Relaxed structures from a DFT study of N2 adsorbed on β-Si3N4(0001) with 6.0 NH2 and 6.0 NH per nm²

They can include metastable forms and reference structures, such as a clean host or a free molecule. Learned potentials proposed many of the starting structures, and made any amorphous part.

A slab (H45N71Si45), relaxed in r2SCAN+rVV10 with the first 60 atoms held:
161
Lattice="13.1581 0 0 -6.5791 11.3953 0 0 0 26" pbc="T T F"
H 10.907 0.976 5
H 6.859 1.361 5
H 1.971 1.461 5
H 4.328 4.775 5
H 0.28 5.159 5
H 8.55 5.26 5
H -2.251 8.573 5
H 6.859 8.957 5
H 1.971 9.058 5
H 4.546 1.866 5.36
H -0.657 2.727 5.36
H 9.268 3.005 5.359
H -2.033 5.664 5.36
H 5.922 6.525 5.36
H 2.689 6.803 5.359
H 4.546 9.463 5.36
H -0.657 10.323 5.36
H -3.89 10.602 5.359
N 8.772 0 6.197
Si 10.487 0.212 6.197
Si 7.731 1.379 6.197
Si 1.52 2.207 6.197
N -0.203 2.392 6.197
N 4.609 2.426 6.197
N 8.752 2.779 6.197
N 2.193 3.798 6.197
Si 3.908 4.011 6.197
Si 1.152 5.177 6.197
Si 8.099 6.006 6.197
N -1.97 6.225 6.197
N 6.376 6.191 6.197
N 2.173 6.577 6.197
N -4.386 7.597 6.197
Si -2.672 7.809 6.197
Si 7.731 8.975 6.197
Si 1.52 9.804 6.197
N -0.203 9.989 6.197
N 4.609 10.023 6.197
N -4.406 10.375 6.197
N 4.386 0 7.649
N 10.985 1.02 7.649
N 1.97 1.372 7.649
N 6.782 1.406 7.649
Si 5.059 1.591 7.649
Si -1.152 2.42 7.649
Si 9.251 3.586 7.649
N -2.193 3.799 7.649
N 4.406 4.818 7.649
N 0.203 5.205 7.649
N 8.549 5.171 7.649
Si -1.52 5.389 7.649
Si 5.427 6.218 7.649
Si 2.672 7.384 7.649
N 4.386 7.597 7.649
N -2.173 8.617 7.649
N 1.97 8.969 7.649
N 6.782 9.003 7.649
Si 5.059 9.188 7.649
Si -1.152 10.017 7.649
Si -3.908 11.183 7.649
N 8.772 0 9.131
Si 10.493 0.2 9.102
Si 7.738 1.39 9.102
Si 1.506 2.208 9.102
N -0.219 2.391 9.095
N 4.617 2.413 9.095
N 8.76 2.792 9.095
N 2.193 3.798 9.131
Si 3.914 3.999 9.102
Si 1.159 5.189 9.102
Si 8.085 6.006 9.102
N -1.962 6.211 9.095
N 6.36 6.19 9.095
N 2.181 6.591 9.095
N -4.386 7.597 9.131
Si -2.665 7.797 9.101
Si 7.738 8.987 9.102
Si 1.506 9.805 9.102
N -0.219 9.989 9.095
N 4.617 10.01 9.095
N -4.399 10.389 9.095
N 10.99 1.002 10.557
N 1.952 1.376 10.556
N 6.795 1.42 10.556
Si 5.075 1.587 10.556
Si -1.164 2.408 10.556
Si 9.245 3.602 10.557
N -2.194 3.798 10.649
N 4.411 4.802 10.556
N 0.215 5.218 10.556
N 8.531 5.175 10.557
Si -1.505 5.385 10.556
Si 5.416 6.207 10.557
Si 2.667 7.4 10.556
N 4.386 7.597 10.649
N -2.168 8.599 10.556
N 1.952 8.973 10.556
N 6.795 9.017 10.557
Si 5.075 9.184 10.557
Si -1.163 10.005 10.556
Si -3.912 11.199 10.557
N 4.386 0 10.65
N -0.158 2.42 11.938
N 4.561 2.453 11.938
N 8.752 2.725 11.939
N -2.018 6.249 11.938
N 6.421 6.219 11.939
N 2.174 6.524 11.938
N -0.158 10.016 11.939
N 4.562 10.049 11.939
N -4.404 10.322 11.939
Si 10.476 0.227 12.02
Si 7.723 1.363 12.019
Si 1.536 2.21 12.018
Si 3.897 4.026 12.019
Si 1.144 5.162 12.019
Si 8.116 6.008 12.02
Si -2.682 7.822 12.017
Si 7.724 8.96 12.02
Si 1.537 9.806 12.02
N 8.771 0 12.184
N 2.192 3.799 12.183
N -4.386 7.597 12.183
H 4.142 1.821 12.619
H 9.509 2.68 12.621
H -0.498 3.097 12.62
H -2.436 5.617 12.619
H 2.93 6.479 12.621
H 6.082 6.896 12.621
H 4.146 9.416 12.621
H -3.649 10.278 12.623
H -0.496 10.696 12.618
N 10.915 1.129 13.427
N 6.718 1.291 13.423
N 2.098 1.38 13.428
N 4.337 4.927 13.427
N 0.142 5.092 13.427
N 8.677 5.176 13.427
N -2.238 8.721 13.426
N 6.723 8.891 13.429
N 2.098 8.974 13.428
H 1.786 0.428 13.563
H 11.895 1.333 13.562
H 6.052 2.037 13.561
H 8.365 4.225 13.561
H 5.317 5.133 13.561
H -0.527 5.837 13.559
H 1.786 8.023 13.562
H -1.256 8.919 13.558
H 6.056 9.639 13.559
H 10.482 0.809 14.282
H 7.198 1.059 14.281
H 2.023 1.915 14.281
H 3.905 4.606 14.282
H 0.638 4.882 14.282
H 8.612 5.711 14.282
H -2.67 8.397 14.28
H 7.224 8.692 14.283
H 2.036 9.51 14.282
N -2.798 11.081 15.656
N 4.803 0.032 15.831

A slab (H45N71Si45), relaxed in r2SCAN+rVV10 with the first 60 atoms held:
161
Lattice="13.1581 0 0 -6.5791 11.3953 0 0 0 26" pbc="T T F"
H 10.907 0.976 5
H 6.859 1.361 5
H 1.971 1.461 5
H 4.328 4.775 5
H 0.28 5.159 5
H 8.55 5.26 5
H -2.251 8.573 5
H 6.859 8.957 5
H 1.971 9.058 5
H 4.546 1.866 5.36
H -0.657 2.727 5.36
H 9.268 3.005 5.359
H -2.033 5.664 5.36
H 5.922 6.525 5.36
H 2.689 6.803 5.359
H 4.546 9.463 5.36
H -0.657 10.323 5.36
H -3.89 10.602 5.359
N 8.772 0 6.197
Si 10.487 0.212 6.197
Si 7.731 1.379 6.197
Si 1.52 2.207 6.197
N -0.203 2.392 6.197
N 4.609 2.426 6.197
N 8.752 2.779 6.197
N 2.193 3.798 6.197
Si 3.908 4.011 6.197
Si 1.152 5.177 6.197
Si 8.099 6.006 6.197
N -1.97 6.225 6.197
N 6.376 6.191 6.197
N 2.173 6.577 6.197
N -4.386 7.597 6.197
Si -2.672 7.809 6.197
Si 7.731 8.975 6.197
Si 1.52 9.804 6.197
N -0.203 9.989 6.197
N 4.609 10.023 6.197
N -4.406 10.375 6.197
N 4.386 0 7.649
N 10.985 1.02 7.649
N 1.97 1.372 7.649
N 6.782 1.406 7.649
Si 5.059 1.591 7.649
Si -1.152 2.42 7.649
Si 9.251 3.586 7.649
N -2.193 3.799 7.649
N 4.406 4.818 7.649
N 0.203 5.205 7.649
N 8.549 5.171 7.649
Si -1.52 5.389 7.649
Si 5.427 6.218 7.649
Si 2.672 7.384 7.649
N 4.386 7.597 7.649
N -2.173 8.617 7.649
N 1.97 8.969 7.649
N 6.782 9.003 7.649
Si 5.059 9.188 7.649
Si -1.152 10.017 7.649
Si -3.908 11.183 7.649
N 8.772 0 9.131
Si 10.493 0.2 9.102
Si 7.738 1.39 9.102
Si 1.506 2.208 9.102
N -0.219 2.392 9.095
N 4.617 2.413 9.095
N 8.76 2.792 9.095
N 2.193 3.799 9.131
Si 3.914 3.999 9.102
Si 1.159 5.189 9.102
Si 8.085 6.006 9.102
N -1.962 6.212 9.095
N 6.36 6.19 9.095
N 2.181 6.59 9.095
N -4.386 7.597 9.131
Si -2.665 7.797 9.102
Si 7.738 8.987 9.102
Si 1.506 9.805 9.102
N -0.219 9.989 9.095
N 4.617 10.01 9.095
N -4.399 10.389 9.095
N 4.386 0 10.65
N 10.99 1.002 10.557
N 1.952 1.376 10.556
N 6.795 1.42 10.556
Si 5.075 1.587 10.557
Si -1.163 2.408 10.556
Si 9.247 3.602 10.556
N -2.193 3.799 10.649
N 4.411 4.801 10.557
N 0.216 5.218 10.557
N 8.531 5.175 10.557
Si -1.504 5.386 10.557
Si 5.416 6.206 10.557
Si 2.667 7.4 10.557
N 4.386 7.597 10.649
N -2.168 8.6 10.557
N 1.952 8.973 10.557
N 6.795 9.016 10.557
Si 5.075 9.184 10.557
Si -1.163 10.005 10.557
Si -3.912 11.198 10.557
N -0.158 2.42 11.938
N 4.561 2.452 11.94
N 8.755 2.724 11.938
N 6.422 6.218 11.939
N -2.017 6.251 11.939
N 2.174 6.523 11.938
N -0.157 10.018 11.939
N 4.563 10.049 11.939
N -4.405 10.322 11.938
Si 10.477 0.226 12.02
Si 7.726 1.362 12.017
Si 1.536 2.209 12.018
Si 3.897 4.026 12.02
Si 1.144 5.161 12.02
Si 8.116 6.007 12.02
Si -2.682 7.824 12.02
Si 7.723 8.959 12.019
Si 1.537 9.805 12.02
N 8.773 -0.001 12.184
N 2.192 3.798 12.183
N -4.386 7.597 12.184
H 4.139 1.819 12.618
H 9.512 2.679 12.619
H -0.497 3.099 12.62
H -2.433 5.618 12.621
H 2.931 6.478 12.62
H 6.082 6.896 12.62
H 4.145 9.416 12.62
H -3.649 10.278 12.621
H -0.497 10.695 12.621
N 10.917 1.129 13.427
N 6.72 1.298 13.422
N 2.096 1.376 13.428
N 4.334 4.929 13.427
N 0.144 5.09 13.428
N 8.678 5.175 13.427
N -2.241 8.726 13.428
N 6.722 8.89 13.428
N 2.098 8.974 13.428
H 6.055 2.05 13.537
H 1.777 0.427 13.56
H 11.896 1.335 13.561
H 8.367 4.223 13.559
H 5.313 5.138 13.565
H -0.523 5.836 13.564
H 1.787 8.022 13.56
H -1.261 8.931 13.56
H 6.054 9.635 13.561
H 10.486 0.806 14.282
H 7.209 1.1 14.284
H 2.024 1.915 14.28
H 3.895 4.615 14.28
H 0.64 4.875 14.282
H 8.613 5.708 14.282
H -2.671 8.4 14.282
H 7.218 8.678 14.282
H 2.032 9.508 14.282
N 4.138 2.399 15.946
N 4.988 1.755 16.184

A slab (H45N71Si45), relaxed in r2SCAN+rVV10 with the first 60 atoms held:
161
Lattice="13.1581 0 0 -6.5791 11.3953 0 0 0 26" pbc="T T F"
H 10.907 0.976 5
H 6.859 1.361 5
H 1.971 1.461 5
H 4.328 4.775 5
H 0.28 5.159 5
H 8.55 5.26 5
H -2.251 8.573 5
H 6.859 8.957 5
H 1.971 9.058 5
H 4.546 1.866 5.36
H -0.657 2.727 5.36
H 9.268 3.005 5.359
H -2.033 5.664 5.36
H 5.922 6.525 5.36
H 2.689 6.803 5.359
H 4.546 9.463 5.36
H -0.657 10.323 5.36
H -3.89 10.602 5.359
N 8.772 0 6.197
Si 10.487 0.212 6.197
Si 7.731 1.379 6.197
Si 1.52 2.207 6.197
N -0.203 2.392 6.197
N 4.609 2.426 6.197
N 8.752 2.779 6.197
N 2.193 3.798 6.197
Si 3.908 4.011 6.197
Si 1.152 5.177 6.197
Si 8.099 6.006 6.197
N -1.97 6.225 6.197
N 6.376 6.191 6.197
N 2.173 6.577 6.197
N -4.386 7.597 6.197
Si -2.672 7.809 6.197
Si 7.731 8.975 6.197
Si 1.52 9.804 6.197
N -0.203 9.989 6.197
N 4.609 10.023 6.197
N -4.406 10.375 6.197
N 4.386 0 7.649
N 10.985 1.02 7.649
N 1.97 1.372 7.649
N 6.782 1.406 7.649
Si 5.059 1.591 7.649
Si -1.152 2.42 7.649
Si 9.251 3.586 7.649
N -2.193 3.799 7.649
N 4.406 4.818 7.649
N 0.203 5.205 7.649
N 8.549 5.171 7.649
Si -1.52 5.389 7.649
Si 5.427 6.218 7.649
Si 2.672 7.384 7.649
N 4.386 7.597 7.649
N -2.173 8.617 7.649
N 1.97 8.969 7.649
N 6.782 9.003 7.649
Si 5.059 9.188 7.649
Si -1.152 10.017 7.649
Si -3.908 11.183 7.649
N 8.772 0 9.131
Si 10.493 0.2 9.102
Si 7.738 1.39 9.102
Si 1.506 2.208 9.102
N -0.219 2.392 9.095
N 4.617 2.413 9.095
N 8.76 2.792 9.095
N 2.193 3.798 9.131
Si 3.914 3.999 9.102
Si 1.159 5.189 9.102
Si 8.085 6.006 9.102
N -1.962 6.212 9.095
N 6.36 6.19 9.095
N 2.181 6.59 9.095
N -4.386 7.597 9.131
Si -2.665 7.797 9.102
Si 7.738 8.987 9.102
Si 1.506 9.805 9.102
N -0.219 9.989 9.095
N 4.617 10.01 9.095
N -4.399 10.389 9.095
N 4.386 0 10.649
N 10.99 1.002 10.556
N 1.951 1.377 10.557
N 6.795 1.42 10.557
Si 5.075 1.587 10.557
Si -1.163 2.408 10.557
Si 9.246 3.602 10.557
N -2.193 3.799 10.649
N 4.411 4.801 10.557
N 0.215 5.218 10.556
N 8.531 5.175 10.557
Si -1.504 5.386 10.556
Si 5.416 6.206 10.557
Si 2.667 7.4 10.556
N 4.386 7.596 10.648
N -2.169 8.6 10.556
N 1.952 8.973 10.556
N 6.795 9.016 10.557
Si 5.075 9.183 10.556
Si -1.164 10.005 10.556
Si -3.912 11.199 10.557
N -0.157 2.422 11.939
N 4.562 2.452 11.938
N 8.754 2.724 11.938
N 6.422 6.218 11.939
N -2.017 6.251 11.938
N 2.175 6.524 11.938
N -0.158 10.016 11.938
N 4.561 10.048 11.938
N -4.405 10.322 11.939
Si 10.475 0.225 12.017
Si 7.723 1.363 12.02
Si 1.537 2.21 12.02
Si 3.897 4.026 12.02
Si 1.145 5.162 12.018
Si 8.116 6.007 12.02
Si -2.682 7.824 12.019
Si 7.723 8.96 12.019
Si 1.536 9.805 12.019
N 8.771 0 12.183
N 2.193 3.799 12.182
N -4.386 7.597 12.184
H 4.145 1.82 12.621
H 9.51 2.681 12.621
H -0.496 3.102 12.619
H -2.432 5.618 12.621
H 2.932 6.478 12.619
H 6.082 6.895 12.621
H 4.143 9.415 12.619
H -3.649 10.277 12.621
H -0.497 10.694 12.62
N 10.922 1.127 13.423
N 6.722 1.293 13.428
N 2.097 1.379 13.429
N 4.336 4.927 13.428
N 0.145 5.097 13.427
N 8.678 5.175 13.428
N -2.242 8.726 13.427
N 6.721 8.89 13.427
N 2.098 8.974 13.427
H 11.905 1.326 13.541
H 1.788 0.427 13.564
H 6.054 2.038 13.561
H 8.365 4.224 13.561
H 5.315 5.132 13.564
H -0.517 5.849 13.558
H 1.788 8.022 13.56
H -1.262 8.932 13.561
H 6.052 9.635 13.559
H 10.501 0.806 14.283
H 7.218 1.082 14.282
H 2.032 1.916 14.282
H 3.902 4.604 14.281
H 0.65 4.895 14.279
H 8.612 5.71 14.282
H -2.673 8.403 14.282
H 7.216 8.678 14.282
H 2.034 9.508 14.282
N -0.129 2.873 15.934
N -1.161 2.6 16.163
